Relaxed structures from a DFT study of Zr on C's site at the coherent twin boundary on (111) in C (Fd-3m)

They can include metastable forms and reference structures, such as a clean host or a free molecule. Learned potentials proposed many of the starting structures, and made any amorphous part.

A guest at one site (C431Zr), relaxed in r2SCAN:
432
Lattice="7.5515 -4.3599 0 0 8.7197 0 0 0 37.0507" pbc="T T T"
C 3.771 -2.16 1.479
C 6.29 -2.16 1.481
C 0 0.018 1.485
C 2.521 0.019 1.481
C 5.035 0.017 1.487
C 1.262 2.2 1.481
C 3.781 2.2 1.479
C 6.293 2.195 1.483
C 0 4.374 1.483
C 2.517 4.377 1.487
C 5.031 4.379 1.481
C 1.259 6.555 1.483
C 5.023 -2.883 1.985
C 1.263 -0.71 1.993
C 3.776 -0.708 1.999
C 6.292 -0.708 2.001
C 0 1.476 1.991
C 2.529 1.477 1.985
C 5.036 1.47 2
C 6.289 3.65 1.993
C 1.259 3.652 2.001
C 3.776 3.652 1.999
C 0 5.824 1.992
C 2.516 5.83 2
C 5.017 -2.878 3.513
C 1.27 -0.707 3.526
C 3.777 -0.707 3.544
C 6.292 -0.707 3.546
C 0 1.483 3.522
C 2.535 1.482 3.513
C 5.036 1.47 3.546
C 1.26 3.653 3.546
C 3.775 3.653 3.544
C 6.282 3.653 3.526
C 0 5.822 3.527
C 2.516 5.83 3.546
C 6.255 -3.592 4.006
C 1.297 0.767 4.006
C 0 7.267 4.018
C 2.522 -1.437 4.058
C 5.031 -1.434 4.055
C 3.779 0.745 4.057
C 6.294 0.746 4.06
C 0 2.929 4.058
C 2.52 2.926 4.055
C 5.03 2.923 4.058
C 1.258 5.106 4.06
C 3.773 5.104 4.057
C 6.269 -3.59 5.524
C 1.283 0.77 5.524
C 0 7.292 5.533
C 2.529 -1.44 5.61
C 5.037 -1.438 5.606
C 3.775 0.738 5.61
C 6.294 0.744 5.613
C 0 2.926 5.609
C 2.514 2.922 5.606
C 5.023 2.92 5.61
C 1.257 5.104 5.613
C 3.776 5.098 5.61
C 0 0.095 5.752
C 3.787 -2.174 6.132
C 6.291 -2.161 6.116
C 2.522 0.003 6.127
C 5.037 0.01 6.127
C 1.26 2.199 6.116
C 3.764 2.185 6.132
C 6.272 2.203 6.128
C 0 4.381 6.133
C 2.515 4.37 6.127
C 5.03 4.363 6.127
C 1.28 6.563 6.128
Zr 0 8.333 7.608
C 3.798 -2.192 7.685
C 6.295 -2.164 7.683
C 2.608 -0.018 7.709
C 5.053 -0.017 7.679
C 6.209 2.133 7.723
C 1.257 2.196 7.683
C 3.753 2.167 7.685
C 2.499 4.343 7.679
C 4.944 4.342 7.709
C 0 4.364 7.686
C 1.342 6.493 7.723
C 3.848 -0.736 8.2
C 6.291 -0.713 8.197
C 2.518 1.443 8.212
C 4.999 1.397 8.209
C 1.261 3.646 8.197
C 3.704 3.624 8.2
C 0 5.812 8.239
C 2.552 5.757 8.209
C 5.033 5.803 8.212
C 0 1.607 8.251
C 1.651 -0.898 8.405
C 5.901 3.462 8.405
C 3.803 -0.742 9.789
C 6.295 -0.736 9.778
C 2.515 1.437 9.787
C 5.022 1.419 9.792
C 0 1.463 9.774
C 1.257 3.624 9.778
C 3.749 3.618 9.789
C 6.208 3.581 9.835
C 0 5.803 9.802
C 2.529 5.779 9.792
C 5.036 5.797 9.787
C 1.344 7.94 9.836
C 6.293 -2.192 10.304
C 2.55 -0.012 10.339
C 5.041 -0.022 10.31
C 6.275 2.144 10.337
C 1.258 2.168 10.304
C 3.769 2.162 10.303
C 0 4.344 10.302
C 2.511 4.338 10.31
C 5.002 4.348 10.339
C 1.277 6.504 10.337
C 3.783 6.522 10.303
C 0 8.697 10.279
C 6.292 -2.195 11.843
C 1.26 2.165 11.843
C 3.774 2.164 11.848
C 0 4.342 11.847
C 3.777 6.523 11.848
C 0 8.698 11.831
C 2.532 -0.011 11.861
C 5.038 -0.019 11.852
C 6.288 2.152 11.861
C 2.514 4.341 11.852
C 5.019 4.349 11.861
C 1.263 6.512 11.861
C 5.035 -1.47 12.362
C 1.26 0.711 12.354
C 3.782 0.713 12.37
C 6.293 0.705 12.369
C 0 2.89 12.358
C 2.516 2.89 12.362
C 5.03 2.89 12.367
C 1.258 5.065 12.369
C 3.769 5.072 12.37
C 6.292 5.07 12.354
C 0 7.246 12.359
C 2.522 7.25 12.367
C 5.035 -1.469 13.901
C 1.258 0.712 13.896
C 3.779 0.713 13.905
C 6.294 0.709 13.905
C 0 2.891 13.899
C 2.517 2.891 13.901
C 5.033 2.892 13.903
C 1.258 5.069 13.905
C 3.772 5.073 13.905
C 6.294 5.072 13.896
C 0 7.252 13.898
C 2.519 7.251 13.903
C 3.777 -0.741 14.415
C 6.293 -0.743 14.415
C 0 1.439 14.41
C 2.517 1.439 14.412
C 5.036 1.439 14.417
C 1.258 3.617 14.415
C 3.774 3.619 14.415
C 6.293 3.619 14.411
C 0 5.798 14.414
C 2.516 5.799 14.417
C 5.034 5.799 14.412
C 1.259 7.979 14.411
C 0 1.441 15.95
C 3.776 -0.739 15.952
C 6.293 -0.74 15.952
C 2.517 1.441 15.951
C 5.035 1.441 15.953
C 1.258 3.62 15.952
C 3.775 3.621 15.952
C 6.293 3.621 15.95
C 0 5.801 15.952
C 2.517 5.801 15.953
C 5.035 5.8 15.951
C 1.259 7.981 15.95
C 6.293 -2.192 16.464
C 2.517 -0.012 16.463
C 5.035 -0.012 16.465
C 1.258 2.168 16.464
C 3.776 2.168 16.464
C 6.293 2.169 16.464
C 0 4.348 16.464
C 2.517 4.348 16.465
C 5.034 4.348 16.463
C 1.258 6.528 16.464
C 3.776 6.528 16.464
C 0 8.708 16.463
C 6.293 -2.19 18.002
C 2.517 -0.01 18.002
C 5.035 -0.01 18.002
C 1.259 2.17 18.002
C 3.776 2.17 18.002
C 6.293 2.171 18.002
C 2.517 4.35 18.002
C 0 4.35 18.002
C 5.035 4.35 18.002
C 1.259 6.53 18.002
C 3.776 6.53 18.002
C 0 8.71 18.001
C 5.035 -1.463 18.514
C 1.259 0.717 18.514
C 3.776 0.717 18.514
C 6.293 0.718 18.514
C 0 2.897 18.514
C 2.517 2.897 18.514
C 5.034 2.897 18.514
C 1.259 5.077 18.514
C 3.776 5.077 18.514
C 6.293 5.077 18.514
C 0 7.258 18.514
C 2.517 7.257 18.514
C 5.035 -1.46 20.052
C 1.259 0.72 20.052
C 3.776 0.72 20.052
C 6.293 0.72 20.052
C 0 2.899 20.052
C 2.517 2.899 20.052
C 5.034 2.9 20.052
C 1.259 5.08 20.052
C 3.776 5.079 20.052
C 6.293 5.079 20.052
C 0 7.26 20.052
C 2.517 7.259 20.052
C 3.776 -0.733 20.564
C 6.293 -0.733 20.564
C 0 1.447 20.564
C 2.517 1.447 20.564
C 5.034 1.447 20.564
C 1.259 3.627 20.564
C 3.776 3.627 20.564
C 6.293 3.627 20.564
C 0 5.807 20.564
C 2.517 5.807 20.564
C 5.034 5.807 20.564
C 1.259 7.987 20.564
C 3.776 -0.731 22.102
C 6.293 -0.731 22.102
C 0 1.449 22.102
C 2.517 1.449 22.102
C 5.034 1.449 22.102
C 1.259 3.629 22.102
C 3.776 3.629 22.102
C 6.293 3.629 22.102
C 0 5.809 22.102
C 2.517 5.809 22.102
C 5.034 5.809 22.102
C 1.259 7.989 22.102
C 6.293 -2.184 22.615
C 2.517 -0.004 22.615
C 5.034 -0.004 22.615
C 1.259 2.176 22.615
C 3.776 2.176 22.615
C 6.293 2.176 22.615
C 0 4.356 22.615
C 2.517 4.356 22.615
C 5.034 4.356 22.615
C 1.259 6.536 22.615
C 3.776 6.536 22.615
C 0 8.716 22.615
C 6.293 -2.181 24.152
C 2.517 -0.002 24.152
C 5.034 -0.002 24.152
C 1.259 2.178 24.152
C 3.776 2.178 24.152
C 6.293 2.178 24.152
C 0 4.358 24.152
C 2.517 4.358 24.152
C 5.034 4.358 24.152
C 1.259 6.538 24.152
C 3.776 6.538 24.152
C 0 8.718 24.152
C 6.293 -3.634 24.665
C 2.517 -1.454 24.665
C 5.034 -1.454 24.665
C 1.259 0.726 24.665
C 3.776 0.726 24.665
C 6.293 0.726 24.665
C 0 2.906 24.665
C 2.517 2.906 24.665
C 5.034 2.906 24.665
C 1.259 5.086 24.665
C 3.776 5.086 24.665
C 0 7.266 24.665
C 6.293 -3.632 26.201
C 2.517 -1.452 26.201
C 5.034 -1.452 26.201
C 1.259 0.728 26.201
C 3.776 0.728 26.201
C 6.293 0.728 26.201
C 0 2.908 26.201
C 2.517 2.908 26.201
C 5.034 2.908 26.201
C 1.259 5.088 26.201
C 3.776 5.088 26.201
C 0 7.268 26.201
C 5.034 -2.905 26.718
C 1.259 -0.725 26.718
C 3.776 -0.725 26.718
C 6.293 -0.725 26.718
C 0 1.455 26.718
C 2.517 1.455 26.718
C 5.034 1.455 26.718
C 1.259 3.635 26.718
C 3.776 3.635 26.718
C 6.293 3.635 26.718
C 0 5.815 26.718
C 2.517 5.815 26.718
C 5.034 -2.902 28.279
C 1.259 -0.722 28.279
C 3.776 -0.722 28.279
C 6.293 -0.722 28.279
C 0 1.458 28.279
C 2.517 1.458 28.279
C 5.034 1.458 28.279
C 1.259 3.637 28.279
C 3.776 3.637 28.279
C 6.293 3.637 28.279
C 0 5.817 28.279
C 2.517 5.817 28.279
C 6.293 -3.628 28.796
C 2.517 -1.448 28.796
C 5.034 -1.448 28.796
C 1.259 0.732 28.796
C 3.776 0.732 28.796
C 6.293 0.732 28.796
C 0 2.911 28.796
C 2.517 2.911 28.796
C 5.035 2.911 28.796
C 1.259 5.091 28.796
C 3.776 5.091 28.796
C 0 7.271 28.796
C 6.293 -3.626 30.332
C 2.517 -1.446 30.332
C 5.034 -1.446 30.332
C 1.259 0.734 30.332
C 3.776 0.734 30.332
C 6.293 0.734 30.332
C 0 2.914 30.332
C 2.517 2.914 30.332
C 5.035 2.914 30.332
C 1.259 5.094 30.332
C 3.776 5.094 30.332
C 0 7.273 30.332
C 3.776 -2.172 30.845
C 6.293 -2.172 30.845
C 0 0.008 30.845
C 2.517 0.008 30.845
C 5.035 0.008 30.845
C 1.259 2.188 30.845
C 3.776 2.188 30.845
C 6.293 2.188 30.845
C 0 4.368 30.845
C 2.517 4.367 30.845
C 5.035 4.368 30.845
C 1.259 6.547 30.845
C 3.776 -2.17 32.382
C 6.293 -2.17 32.382
C 0 0.01 32.382
C 2.517 0.01 32.382
C 5.035 0.01 32.382
C 1.259 2.19 32.382
C 3.776 2.19 32.382
C 6.293 2.19 32.382
C 0 4.37 32.382
C 2.517 4.37 32.382
C 5.035 4.37 32.382
C 1.259 6.55 32.382
C 5.034 -2.896 32.895
C 1.259 -0.716 32.895
C 3.776 -0.716 32.895
C 6.293 -0.716 32.895
C 0 1.464 32.895
C 2.517 1.464 32.895
C 5.035 1.464 32.895
C 1.259 3.644 32.895
C 3.776 3.644 32.895
C 6.293 3.644 32.895
C 0 5.823 32.895
C 2.517 5.823 32.895
C 5.034 -2.894 34.433
C 1.258 -0.714 34.432
C 3.776 -0.714 34.432
C 6.293 -0.714 34.432
C 0 1.466 34.433
C 2.518 1.466 34.433
C 5.035 1.466 34.432
C 1.259 3.646 34.432
C 3.776 3.646 34.432
C 6.293 3.646 34.432
C 0 5.825 34.433
C 2.517 5.826 34.432
C 6.293 -3.62 34.945
C 2.517 -1.44 34.944
C 5.034 -1.44 34.945
C 1.259 0.74 34.945
C 3.777 0.74 34.945
C 6.293 0.739 34.945
C 0 2.92 34.945
C 2.518 2.92 34.945
C 5.035 2.92 34.944
C 1.259 5.099 34.945
C 3.775 5.1 34.945
C 0 7.279 34.946
C 6.293 -3.618 36.484
C 2.516 -1.438 36.481
C 5.033 -1.437 36.483
C 1.259 0.742 36.484
C 3.777 0.742 36.483
C 6.293 0.741 36.484
C 0 2.922 36.482
C 2.519 2.922 36.483
C 5.035 2.922 36.481
C 1.259 5.101 36.484
C 3.775 5.102 36.483
C 0 7.281 36.484
C 3.772 -2.163 36.993
C 6.292 -2.163 36.995
C 0 0.016 36.997
C 2.519 0.016 36.994
C 5.035 0.016 36.997
C 1.26 2.197 36.995
C 3.779 2.197 36.993
C 6.293 2.194 36.995
C 0 4.373 36.996
C 2.517 4.376 36.997
C 5.033 4.376 36.994
C 1.259 6.554 36.995

A guest at one site (C431Zr), relaxed in r2SCAN:
432
Lattice="7.5515 -4.3599 0 0 8.7197 0 0 0 37.0507" pbc="T T T"
C 3.767 -2.176 1.469
C 6.289 -2.18 1.479
C 0 -0.001 1.49
C 2.52 0.002 1.479
C 5.035 -0.001 1.482
C 1.263 2.18 1.479
C 3.785 2.184 1.469
C 6.294 2.175 1.479
C 0 4.348 1.469
C 2.517 4.359 1.482
C 5.032 4.362 1.479
C 1.258 6.535 1.479
C 5.016 -2.897 1.974
C 1.261 -0.729 1.999
C 3.774 -0.725 1.994
C 6.292 -0.731 1.994
C 0 1.454 1.999
C 2.536 1.463 1.974
C 5.038 1.453 1.994
C 1.26 3.629 1.994
C 3.778 3.635 1.994
C 6.292 3.631 1.999
C 0 5.791 1.974
C 2.514 5.813 1.994
C 5.004 -2.89 3.493
C 1.269 -0.734 3.542
C 3.776 -0.721 3.539
C 6.288 -0.731 3.539
C 5.04 1.45 3.539
C 0 1.464 3.542
C 2.548 1.47 3.493
C 1.264 3.629 3.539
C 3.776 3.638 3.539
C 6.283 3.626 3.542
C 0 5.777 3.493
C 2.512 5.809 3.539
C 6.236 -3.601 4.018
C 1.316 0.759 4.018
C 0 7.2 4.018
C 2.52 -1.456 4.059
C 5.022 -1.444 4.051
C 3.791 0.731 4.051
C 6.291 0.71 4.051
C 0 2.908 4.059
C 2.53 2.916 4.051
C 5.032 2.904 4.059
C 1.262 5.07 4.051
C 3.761 5.091 4.051
C 5.982 -3.455 5.479
C 1.57 0.905 5.479
C 0 6.907 5.479
C 2.515 -1.453 5.606
C 5.003 -1.414 5.617
C 3.827 0.733 5.617
C 6.275 0.678 5.617
C 0 2.903 5.606
C 2.549 2.946 5.617
C 5.037 2.907 5.606
C 1.278 5.038 5.617
C 3.725 5.093 5.617
C 3.759 -2.171 6.135
C 6.238 -2.138 6.117
Zr 0 -0.001 6.123
C 2.582 0.025 6.117
C 5.035 -0.001 6.131
C 6.284 2.11 6.117
C 1.314 2.222 6.117
C 3.793 2.189 6.135
C 0 4.339 6.135
C 2.517 4.359 6.131
C 4.97 4.385 6.117
C 1.269 6.47 6.117
C 3.766 -2.175 7.688
C 6.281 -2.184 7.696
C 2.521 0.011 7.696
C 5.035 -0.001 7.687
C 1.271 2.176 7.696
C 3.786 2.185 7.688
C 6.301 2.17 7.696
C 0 4.347 7.688
C 2.517 4.359 7.687
C 5.031 4.371 7.696
C 1.251 6.53 7.696
C 0 8.719 8.043
C 5.027 -2.903 8.214
C 3.775 -0.723 8.21
C 6.29 -0.731 8.21
C 2.525 1.457 8.214
C 5.039 1.451 8.21
C 1.262 3.629 8.21
C 3.777 3.637 8.21
C 0 5.803 8.214
C 2.513 5.811 8.21
C 1.269 -0.734 8.287
C 0 1.464 8.287
C 6.283 3.626 8.287
C 5.035 -2.908 9.789
C 1.286 -0.743 9.84
C 3.779 -0.728 9.786
C 6.292 -0.725 9.786
C 5.033 1.449 9.786
C 0 1.483 9.84
C 2.517 1.452 9.789
C 1.26 3.635 9.786
C 3.773 3.632 9.786
C 6.266 3.617 9.84
C 0 5.813 9.789
C 2.519 5.809 9.786
C 3.777 -2.182 10.303
C 6.289 -2.171 10.322
C 0 -0.001 10.344
C 2.528 -0.002 10.322
C 5.035 -0.001 10.302
C 1.264 2.189 10.322
C 3.775 2.178 10.303
C 6.287 2.17 10.322
C 0 4.36 10.303
C 2.517 4.359 10.302
C 5.024 4.358 10.322
C 1.265 6.53 10.322
C 3.776 -2.181 11.847
C 5.035 -0.001 11.847
C 3.777 2.179 11.847
C 0 4.358 11.847
C 2.517 4.359 11.847
C 6.288 -2.176 11.856
C 0 -0.001 11.865
C 2.524 0.002 11.856
C 1.264 2.184 11.856
C 6.292 2.172 11.856
C 5.028 4.361 11.856
C 1.26 6.532 11.856
C 6.29 -3.632 12.368
C 2.519 -1.455 12.364
C 5.032 -1.453 12.364
C 1.262 0.728 12.368
C 3.779 0.727 12.364
C 6.293 0.723 12.364
C 0 2.907 12.364
C 2.52 2.907 12.364
C 5.033 2.905 12.364
C 1.259 5.082 12.364
C 3.773 5.087 12.364
C 0 7.261 12.368
C 6.291 -3.633 13.904
C 2.518 -1.455 13.902
C 5.033 -1.453 13.902
C 1.261 0.727 13.904
C 3.778 0.727 13.902
C 6.293 0.723 13.902
C 0 2.906 13.902
C 2.519 2.907 13.902
C 5.034 2.905 13.902
C 1.259 5.083 13.902
C 3.774 5.087 13.902
C 0 7.263 13.904
C 5.033 -2.907 14.415
C 1.259 -0.728 14.414
C 3.776 -0.727 14.415
C 6.293 -0.728 14.415
C 0 1.453 14.414
C 2.519 1.453 14.415
C 5.035 1.452 14.415
C 1.259 3.632 14.415
C 3.776 3.633 14.415
C 6.293 3.632 14.414
C 0 5.81 14.415
C 2.517 5.812 14.415
C 5.034 -2.907 15.952
C 1.259 -0.728 15.952
C 3.776 -0.727 15.952
C 6.293 -0.728 15.952
C 0 1.453 15.952
C 2.518 1.453 15.952
C 5.035 1.452 15.952
C 1.259 3.632 15.952
C 3.776 3.633 15.952
C 6.293 3.632 15.952
C 0 5.811 15.952
C 2.517 5.812 15.952
C 3.776 -2.181 16.465
C 6.293 -2.181 16.465
C 0 -0.001 16.464
C 2.518 -0.001 16.465
C 5.035 -0.001 16.465
C 1.259 2.179 16.465
C 3.776 2.179 16.465
C 6.293 2.179 16.465
C 0 4.358 16.465
C 2.517 4.359 16.465
C 5.035 4.359 16.465
C 1.259 6.539 16.465
C 3.776 -2.181 18.002
C 6.293 -2.181 18.002
C 0 -0.001 18.002
C 2.517 -0.001 18.002
C 5.035 -0.001 18.002
C 1.259 2.179 18.002
C 3.776 2.179 18.002
C 6.293 2.179 18.002
C 0 4.359 18.002
C 2.517 4.359 18.002
C 5.035 4.359 18.002
C 1.259 6.539 18.002
C 6.293 -3.634 18.514
C 2.517 -1.454 18.514
C 5.035 -1.454 18.514
C 1.259 0.726 18.514
C 3.776 0.726 18.514
C 6.293 0.726 18.514
C 0 2.905 18.514
C 2.518 2.906 18.514
C 5.035 2.906 18.514
C 1.259 5.085 18.514
C 3.776 5.086 18.514
C 0 7.265 18.514
C 6.293 -3.634 20.052
C 2.517 -1.454 20.052
C 5.035 -1.454 20.052
C 1.259 0.726 20.052
C 3.776 0.726 20.052
C 6.293 0.726 20.052
C 0 2.906 20.052
C 2.517 2.906 20.052
C 5.035 2.906 20.052
C 1.259 5.085 20.052
C 3.776 5.086 20.052
C 0 7.265 20.052
C 5.035 -2.908 20.564
C 1.259 -0.728 20.564
C 3.776 -0.728 20.564
C 6.293 -0.728 20.564
C 0 1.452 20.564
C 2.517 1.452 20.564
C 5.035 1.452 20.564
C 1.259 3.632 20.564
C 3.776 3.632 20.564
C 6.293 3.632 20.564
C 0 5.812 20.564
C 2.517 5.812 20.564
C 5.035 -2.908 22.102
C 1.259 -0.728 22.102
C 3.776 -0.728 22.102
C 6.293 -0.728 22.102
C 0 1.452 22.102
C 2.517 1.452 22.102
C 5.035 1.452 22.102
C 1.259 3.632 22.102
C 3.776 3.632 22.102
C 6.293 3.632 22.102
C 0 5.812 22.102
C 2.517 5.812 22.102
C 3.776 -2.181 22.614
C 6.293 -2.181 22.614
C 0 -0.001 22.614
C 2.517 -0.001 22.614
C 5.035 -0.001 22.614
C 1.259 2.179 22.614
C 3.776 2.179 22.614
C 6.293 2.179 22.614
C 0 4.359 22.614
C 2.517 4.359 22.614
C 5.035 4.359 22.614
C 1.259 6.539 22.614
C 3.776 -2.181 24.151
C 6.293 -2.181 24.151
C 0 -0.001 24.151
C 2.517 -0.001 24.151
C 5.035 -0.001 24.151
C 1.259 2.179 24.151
C 3.776 2.179 24.151
C 6.293 2.179 24.151
C 0 4.359 24.151
C 2.517 4.359 24.151
C 5.035 4.359 24.151
C 1.259 6.539 24.151
C 6.293 -3.634 24.664
C 2.517 -1.454 24.664
C 5.035 -1.454 24.664
C 1.259 0.726 24.664
C 3.776 0.726 24.664
C 6.293 0.726 24.664
C 0 2.906 24.664
C 2.517 2.906 24.664
C 5.035 2.906 24.664
C 1.259 5.085 24.664
C 3.776 5.085 24.664
C 0 7.265 24.664
C 6.293 -3.634 26.2
C 2.517 -1.454 26.2
C 5.035 -1.454 26.2
C 1.259 0.726 26.2
C 3.776 0.726 26.2
C 6.293 0.726 26.2
C 0 2.906 26.2
C 2.517 2.906 26.2
C 5.035 2.906 26.2
C 1.259 5.085 26.2
C 3.776 5.085 26.2
C 0 7.265 26.2
C 5.035 -2.908 26.716
C 1.259 -0.728 26.716
C 3.776 -0.728 26.716
C 6.293 -0.728 26.716
C 0 1.452 26.716
C 2.517 1.452 26.716
C 5.035 1.452 26.716
C 1.259 3.632 26.716
C 3.776 3.632 26.716
C 6.293 3.632 26.716
C 0 5.812 26.716
C 2.517 5.812 26.716
C 5.035 -2.908 28.277
C 1.259 -0.728 28.277
C 3.776 -0.728 28.277
C 6.293 -0.728 28.277
C 0 1.452 28.277
C 2.517 1.452 28.277
C 5.035 1.452 28.277
C 1.259 3.632 28.277
C 3.776 3.632 28.277
C 6.293 3.632 28.277
C 0 5.812 28.277
C 2.517 5.812 28.277
C 6.293 -3.634 28.793
C 2.517 -1.454 28.793
C 5.035 -1.454 28.793
C 1.259 0.726 28.793
C 3.776 0.726 28.793
C 6.293 0.726 28.793
C 0 2.906 28.793
C 2.517 2.906 28.793
C 5.035 2.906 28.793
C 1.259 5.085 28.793
C 3.776 5.085 28.793
C 0 7.265 28.793
C 6.293 -3.634 30.329
C 2.517 -1.454 30.329
C 5.035 -1.454 30.329
C 1.259 0.726 30.329
C 3.776 0.726 30.329
C 6.293 0.726 30.329
C 0 2.906 30.329
C 2.517 2.906 30.329
C 5.035 2.906 30.329
C 1.259 5.086 30.329
C 3.776 5.085 30.329
C 0 7.265 30.329
C 3.776 -2.181 30.842
C 6.293 -2.181 30.842
C 0 -0.001 30.841
C 2.517 -0.001 30.842
C 5.035 -0.001 30.842
C 1.259 2.179 30.842
C 3.776 2.179 30.842
C 6.293 2.179 30.842
C 0 4.359 30.842
C 2.517 4.359 30.842
C 5.035 4.359 30.842
C 1.259 6.539 30.842
C 3.776 -2.181 32.379
C 6.293 -2.181 32.379
C 0 -0.001 32.378
C 2.517 -0.001 32.379
C 5.035 -0.001 32.379
C 1.259 2.179 32.379
C 3.776 2.179 32.379
C 6.293 2.179 32.379
C 0 4.359 32.379
C 2.517 4.359 32.379
C 5.035 4.359 32.379
C 1.259 6.539 32.379
C 5.035 -2.908 32.892
C 1.258 -0.727 32.891
C 3.776 -0.728 32.891
C 6.293 -0.728 32.891
C 0 1.452 32.891
C 2.517 1.452 32.892
C 5.035 1.452 32.891
C 1.259 3.632 32.891
C 3.776 3.632 32.891
C 6.294 3.632 32.891
C 0 5.812 32.892
C 2.517 5.812 32.891
C 5.035 -2.908 34.43
C 1.258 -0.727 34.429
C 3.776 -0.727 34.429
C 6.293 -0.728 34.429
C 0 1.452 34.429
C 2.517 1.452 34.43
C 5.035 1.452 34.429
C 1.259 3.632 34.429
C 3.776 3.632 34.429
C 6.294 3.633 34.429
C 0 5.812 34.43
C 2.517 5.812 34.429
C 6.294 -3.634 34.942
C 2.516 -1.454 34.94
C 5.034 -1.454 34.941
C 1.258 0.725 34.942
C 3.776 0.726 34.941
C 6.293 0.725 34.941
C 0 2.904 34.94
C 2.518 2.906 34.941
C 5.036 2.906 34.94
C 1.259 5.085 34.941
C 3.776 5.086 34.941
C 0 7.266 34.942
C 6.293 -3.634 36.481
C 2.515 -1.453 36.475
C 5.033 -1.454 36.479
C 1.259 0.726 36.481
C 3.777 0.726 36.479
C 6.293 0.724 36.479
C 0 2.903 36.475
C 2.519 2.906 36.479
C 5.037 2.907 36.475
C 1.259 5.084 36.479
C 3.775 5.086 36.479
C 0 7.266 36.481
C 3.77 -2.178 36.987
C 6.293 -2.181 36.991
C 0 -0.001 36.997
C 2.517 -0.001 36.991
C 5.035 -0.001 36.993
C 1.259 2.179 36.991
C 3.782 2.182 36.987
C 6.293 2.179 36.991
C 0 4.352 36.987
C 2.517 4.359 36.993
C 5.035 4.359 36.991
C 1.259 6.539 36.991
